Relaxed surfaces of CuCo4Ti3 (P4/mmm)

Miller indices refer to the conventional cell with roughly a = 2.9 Å, c = 11.8 Å. A slab's termination, or an adsorbate's site, needn't be the most stable one. Unless it was free, the lattice is the bulk crystal's, which may come from another functional.

A (104) slab (20 Co, 5 Cu and 15 Ti atoms, net moment 4.6 μB), relaxed in r2SCAN:
40
Lattice="2.9882 0 0 0 16.5238 0 0 0 23.1959" pbc="T T F"
Ti 0 1.995 7.346
Cu 0 14.371 7.442
Co 1.494 16.5 7.393
Ti 0 6.096 7.474
Co 1.494 12.323 7.51
Ti 0 10.203 7.56
Co 1.494 4.037 7.732
Co 1.494 8.123 7.777
Ti 0 16.236 9.32
Co 1.494 14.174 9.408
Co 1.494 1.849 9.492
Cu 0 12.163 9.469
Ti 0 3.966 9.607
Co 1.494 10.197 9.565
Co 1.494 6.047 9.655
Ti 0 8.153 9.701
Ti 0 14.067 11.399
Co 1.494 12.052 11.456
Co 1.494 16.211 11.461
Ti 0 1.777 11.598
Cu 0 10.042 11.588
Co 1.494 3.882 11.743
Co 1.494 8.024 11.726
Ti 0 6.012 11.793
Ti 0 11.934 13.493
Co 1.494 14.035 13.543
Co 1.494 9.884 13.606
Ti 0 16.113 13.58
Co 1.494 1.721 13.724
Cu 0 7.914 13.714
Co 1.494 5.902 13.774
Ti 0 3.841 13.876
Co 1.494 11.969 15.423
Co 1.494 16.051 15.464
Ti 0 9.854 15.605
Co 1.494 7.716 15.66
Ti 0 13.989 15.72
Ti 0 1.563 15.849
Co 1.494 3.565 15.787
Cu 0 5.687 15.759

A (214) slab (36 Co, 9 Cu and 27 Ti atoms, net moment 11.6 μB), relaxed in r2SCAN:
72
Lattice="6.6818 0 0 2.6727 12.5992 0 0 0 24.5235" pbc="T T F"
Ti 2.689 10.123 7.413
Ti 5.345 6.863 7.513
Co 4.522 11.587 7.51
Cu 3.888 0.591 7.58
Co 5.969 1.992 7.572
Ti 1.333 3.607 7.581
Co 3.41 5.318 7.696
Co 7.38 8.542 7.695
Cu 1.386 1.14 8.537
Ti 5.322 4.117 8.606
Ti 2.642 7.413 8.565
Ti 6.662 10.708 8.56
Co 8.703 12.216 8.566
Co 3.312 2.676 8.715
Co 7.308 5.792 8.721
Co 4.655 9.031 8.668
Co 0.69 3.19 9.833
Co 4.716 6.383 9.848
Co 8.705 9.646 9.83
Ti 4.017 11.296 9.777
Co 3.334 0.219 9.878
Cu 5.342 1.704 9.87
Ti 2.688 4.743 9.908
Ti 6.705 8.013 9.85
Co 0.679 0.781 10.999
Ti 4.008 8.563 11.039
Co 6.03 10.197 11.026
Ti 8.026 11.865 10.972
Cu 2.667 2.295 11.082
Co 4.693 3.783 11.055
Ti 6.682 5.27 11.113
Co 2.013 6.942 11.098
Co 4.679 1.33 12.216
Co 3.343 10.749 12.234
Ti 5.338 12.431 12.202
Cu 6.681 2.836 12.256
Co 2.003 4.346 12.309
Ti 4.015 5.842 12.325
Co 6.015 7.503 12.297
Ti 8.017 9.138 12.261
Ti 6.691 0.404 13.412
Cu 4.023 3.385 13.439
Co 7.34 11.317 13.439
Co 1.993 1.907 13.453
Co 6.004 4.893 13.516
Co 3.321 8.061 13.505
Ti 5.347 9.713 13.487
Ti 8.011 6.41 13.563
Ti 3.986 0.932 14.605
Co 3.359 5.461 14.65
Co 5.99 2.478 14.681
Cu 1.333 3.98 14.661
Ti 5.341 6.982 14.743
Co 7.337 8.615 14.698
Ti 2.652 10.257 14.674
Co 4.643 11.859 14.676
Co 3.364 2.997 15.806
Co 8.738 12.488 15.805
Ti 1.369 1.555 15.916
Co 4.707 9.246 15.882
Cu 5.297 4.518 15.969
Co 7.331 6.071 15.985
Ti 2.685 7.57 15.982
Ti 6.714 10.863 15.959
Co 3.27 0.363 16.823
Co 8.642 9.717 16.825
Ti 5.367 2.037 16.936
Cu 2.771 5.077 16.939
Co 7.378 3.69 16.951
Co 4.821 6.675 16.953
Ti 4.012 11.389 17.017
Ti 6.686 8.178 17.096

A (001) slab (4 Co, 1 Cu and 3 Ti atoms, net moment 1.9 μB), relaxed in r2SCAN with the first 4 atoms held:
8
Lattice="2.9882 0 0 0 2.9882 0 0 0 24.7755" pbc="T T F"
Ti 0 0 10.035
Co 1.494 1.494 11.58
Ti 0 0 13.052
Co 1.494 1.494 14.548
Cu 0 0 7.409
Co 1.494 1.494 8.707
Ti 0 0 16.1
Co 1.494 1.494 17.347

A (102) slab (16 Co, 4 Cu and 12 Ti atoms, net moment 3.1 μB), relaxed in r2SCAN:
32
Lattice="2.9882 0 0 0 12.8796 0 0 0 25.1322" pbc="T T F"
Ti 0 7.521 7.479
Co 1.494 12.195 8.001
Co 1.494 5.716 8.235
Cu 0 10.158 8.502
Ti 0 3.672 8.557
Co 1.494 8.273 9.211
Co 1.494 1.739 9.356
Ti 0 12.554 9.8
Ti 0 6.319 10.084
Co 1.494 10.596 10.494
Co 1.494 4.294 10.63
Ti 0 2.284 11.231
Cu 0 8.719 11.195
Co 1.494 0.271 11.892
Co 1.494 6.861 12.006
Ti 0 11.119 12.43
Ti 0 4.941 12.698
Co 1.494 9.194 13.132
Co 1.494 2.915 13.249
Ti 0 0.882 13.897
Cu 0 7.324 13.942
Co 1.494 11.785 14.512
Co 1.494 5.429 14.647
Ti 0 9.741 15.05
Ti 0 3.481 15.313
Co 1.494 1.387 15.772
Co 1.494 7.778 15.915
Cu 0 5.904 16.615
Ti 0 12.382 16.585
Co 1.494 10.338 16.892
Co 1.494 3.861 17.096
Ti 0 8.532 17.645

A (215) slab (36 Co, 9 Cu and 27 Ti atoms, net moment 13 μB), relaxed in r2SCAN with the first 28 atoms held:
72
Lattice="6.6818 0 0 0 13.2217 0 0 0 24.9818" pbc="T T F"
Co 2.005 4.867 10.615
Cu 0 3.379 10.713
Co 4.677 1.892 10.809
Ti 2.673 0.386 10.917
Co 0.668 11.937 11.121
Ti 5.345 10.33 11.288
Co 3.341 8.7 11.468
Ti 1.336 7.045 11.663
Co 6.014 5.542 11.769
Cu 4.009 4.054 11.866
Co 2.005 2.567 11.963
Ti 0 1.061 12.07
Co 4.677 12.612 12.274
Ti 2.673 11.005 12.441
Co 0.668 9.376 12.621
Ti 5.345 7.72 12.816
Co 3.341 6.218 12.922
Cu 1.336 4.729 13.019
Co 6.014 3.242 13.116
Ti 4.009 1.737 13.223
Co 2.005 0.066 13.427
Ti 0 11.68 13.594
Co 4.677 10.051 13.774
Ti 2.673 8.395 13.969
Co 0.668 6.893 14.075
Cu 5.345 5.405 14.172
Co 3.341 3.918 14.269
Ti 1.336 2.412 14.376
Co 5.921 0.02 7.547
Ti 4.063 11.47 7.599
Ti 0.01 8.285 7.93
Co 2.077 9.996 7.937
Ti 2.677 5.083 8.306
Co 4.761 6.773 8.267
Co 0.647 3.476 8.389
Co 3.345 0.441 8.532
Cu 5.225 2.172 8.491
Ti 1.316 12.201 8.604
Ti 3.983 8.922 8.926
Co 5.995 10.547 8.905
Co 1.951 7.342 9.245
Ti 6.653 5.664 9.278
Cu 2.713 2.7 9.472
Co 4.63 4.257 9.502
Co 0.699 1.204 9.576
Ti 5.351 12.952 9.769
Co 3.363 11.272 9.982
Ti 1.36 9.652 10.148
Co 6.052 8.037 10.308
Ti 4.02 6.408 10.521
Co 5.99 0.722 14.578
Ti 3.992 12.352 14.739
Co 1.993 10.719 14.911
Ti 6.674 9.076 15.103
Co 4.648 7.578 15.159
Co 0.694 4.559 15.426
Cu 2.588 6.119 15.487
Ti 5.385 3.07 15.557
Co 3.401 1.452 15.662
Co 6.046 11.451 16.022
Ti 1.368 13.078 15.953
Ti 4.034 9.815 16.291
Co 4.663 5.293 16.428
Cu 0.003 6.693 16.441
Co 2.002 8.352 16.389
Co 0.598 2.031 16.624
Ti 2.699 3.705 16.614
Co 3.289 12.02 16.939
Ti 5.362 0.465 16.968
Co 6.156 8.961 17.308
Ti 1.308 10.537 17.328
Cu 4.113 7.421 17.456

A (215) slab (36 Co, 9 Cu and 27 Ti atoms, net moment 12.8 μB), relaxed in r2SCAN with the first 28 atoms held:
72
Lattice="6.6818 0 0 0 13.2217 0 0 0 24.981" pbc="T T F"
Ti 2.673 5.019 10.607
Co 0.668 3.516 10.712
Cu 5.345 2.028 10.809
Co 3.341 0.541 10.906
Ti 1.336 12.257 11.013
Co 6.014 10.586 11.218
Ti 4.009 8.979 11.385
Co 2.005 7.35 11.564
Ti 0 5.694 11.76
Co 4.677 4.192 11.865
Cu 2.673 2.703 11.963
Co 0.668 1.216 12.059
Ti 5.345 12.932 12.167
Co 3.341 11.262 12.371
Ti 1.336 9.654 12.538
Co 6.014 8.025 12.718
Ti 4.009 6.369 12.913
Co 2.005 4.867 13.018
Cu 0 3.379 13.116
Co 4.677 1.892 13.212
Ti 2.673 0.386 13.32
Co 0.668 11.937 13.524
Ti 5.345 10.33 13.691
Co 3.341 8.7 13.871
Ti 1.336 7.045 14.066
Co 6.014 5.542 14.172
Cu 4.009 4.054 14.269
Co 2.005 2.567 14.365
Cu 0.046 0.075 7.539
Co 4.636 11.845 7.613
Ti 2.716 10.114 7.677
Ti 5.342 6.949 8.021
Co 0.736 8.637 8.053
Ti 1.313 3.694 8.381
Co 3.406 5.42 8.356
Co 6.013 2.187 8.522
Cu 3.975 0.793 8.568
Co 2.059 12.312 8.572
Ti 6.673 10.848 8.689
Ti 2.642 7.569 9.039
Co 4.653 9.2 8.987
Co 0.608 5.991 9.33
Ti 5.311 4.34 9.381
Cu 1.399 1.316 9.509
Co 3.303 2.89 9.584
Co 6.016 13.079 9.783
Ti 4.026 11.583 9.871
Co 2.032 9.927 10.076
Ti 0.02 8.304 10.247
Co 4.706 6.684 10.408
Ti 6.672 1.023 14.45
Co 4.642 12.593 14.678
Ti 2.65 11.001 14.838
Co 0.653 9.369 15.008
Ti 5.341 7.71 15.196
Co 3.306 6.247 15.401
Co 6.063 3.17 15.489
Cu 1.275 4.752 15.52
Ti 4.045 1.743 15.656
Co 2.064 0.106 15.753
Co 4.699 10.099 16.106
Ti 0.022 11.735 16.057
Co 0.651 7.02 16.446
Ti 2.681 8.452 16.384
Cu 5.478 5.253 16.495
Co 3.34 4.015 16.57
Co 5.926 0.678 16.705
Ti 1.335 2.336 16.69
Co 1.93 10.65 17.044
Ti 4.007 12.358 17.062
Co 4.77 7.407 17.389
Ti 6.64 9.199 17.382

A (116) slab (32 Co, 8 Cu and 24 Ti atoms, net moment 10.6 μB), relaxed in r2SCAN:
64
Lattice="4.2259 0 0 0 17.0556 0 0 0 25.7579" pbc="T T F"
Ti 0 5.898 7.482
Co 2.113 11.438 7.678
Co 0 3.377 7.845
Ti 0 0.706 8.023
Cu 2.113 8.956 8.083
Co 0 15.313 8.483
Co 2.113 6.614 8.577
Ti 0 12.674 8.565
Ti 2.113 4.213 8.715
Co 0 10.237 8.721
Co 2.113 1.633 9.093
Cu 0 7.827 9.171
Ti 2.113 16.139 9.262
Co 0 5.314 9.725
Co 2.113 13.575 9.71
Ti 2.113 10.979 9.916
Ti 0 2.744 10.14
Co 0 0.161 10.432
Co 2.113 8.445 10.427
Ti 0 14.634 10.745
Cu 2.113 5.961 10.883
Co 0 12.058 11.025
Co 2.113 3.555 11.215
Ti 0 9.444 11.317
Ti 2.113 1.114 11.562
Co 0 7.019 11.694
Co 2.113 15.586 11.876
Cu 0 4.551 12.121
Ti 2.113 13.019 12.156
Co 0 2.066 12.528
Co 2.113 10.464 12.479
Ti 2.113 7.854 12.771
Ti 0 16.614 12.976
Co 2.113 5.336 13.213
Co 0 14.013 13.276
Cu 2.113 2.849 13.632
Ti 0 11.436 13.582
Co 0 8.888 13.884
Co 2.113 0.381 14.049
Ti 0 6.297 14.183
Ti 2.113 15.013 14.427
Co 0 3.848 14.531
Co 2.113 12.409 14.744
Cu 0 1.443 14.867
Ti 2.113 9.832 15.002
Co 2.113 7.25 15.326
Co 0 16.009 15.306
Ti 2.113 4.674 15.599
Ti 0 13.469 15.821
Co 2.113 2.095 16.041
Co 0 10.889 16.066
Ti 0 8.322 16.484
Cu 2.113 16.634 16.561
Co 0 5.776 16.658
Ti 0 3.193 17.023
Co 2.113 14.211 17.006
Co 0 0.778 17.178
Ti 2.113 11.772 17.193
Co 2.113 9.143 17.269
Ti 2.113 6.703 17.733
Cu 0 15.496 17.665
Co 2.113 4.046 17.905
Co 0 13.039 18.049
Ti 2.113 1.501 18.291

A (114) slab (28 Co, 7 Cu and 21 Ti atoms, net moment 11.7 μB), relaxed in r2SCAN:
56
Lattice="4.2259 0 0 0 14.1986 0 0 0 26.696" pbc="T T F"
Co 0 13.825 7.55
Co 2.113 3.496 7.702
Ti 2.113 0.996 8.201
Ti 0 4.722 8.332
Ti 2.113 8.222 8.444
Cu 0 11.472 8.42
Co 2.113 12.836 8.824
Co 0 2.218 9.064
Co 2.113 5.785 9.292
Co 0 9.247 9.317
Cu 2.113 10.523 9.709
Ti 0 13.828 9.834
Ti 2.113 3.37 9.971
Ti 0 6.993 10.04
Co 2.113 0.895 10.721
Co 0 4.545 10.839
Co 2.113 8.143 10.792
Co 0 11.443 10.806
Ti 2.113 12.578 11.497
Ti 0 2.067 11.64
Cu 0 9.119 11.727
Ti 2.113 5.765 11.798
Co 2.113 10.263 12.356
Co 0 13.825 12.447
Co 0 6.821 12.54
Co 2.113 3.262 12.58
Ti 0 11.335 13.231
Ti 2.113 0.804 13.34
Cu 2.113 7.903 13.353
Ti 0 4.481 13.458
Co 0 8.989 14.143
Co 2.113 12.562 14.119
Co 0 2.006 14.245
Co 2.113 5.547 14.33
Ti 2.113 10.056 14.891
Cu 0 6.696 14.957
Ti 0 13.741 15.041
Ti 2.113 3.234 15.192
Co 0 4.372 15.887
Co 2.113 7.67 15.909
Co 0 11.282 15.855
Co 2.113 0.732 15.982
Ti 0 8.822 16.642
Ti 2.113 12.453 16.715
Ti 0 1.973 16.843
Cu 2.113 5.292 16.976
Co 0 6.553 17.368
Co 2.113 10.035 17.402
Co 0 13.595 17.636
Co 2.113 2.964 17.873
Cu 0 4.347 18.29
Ti 2.113 7.619 18.257
Ti 0 11.087 18.359
Ti 2.113 0.601 18.491
Co 2.113 12.309 19.005
Co 0 2.038 19.131
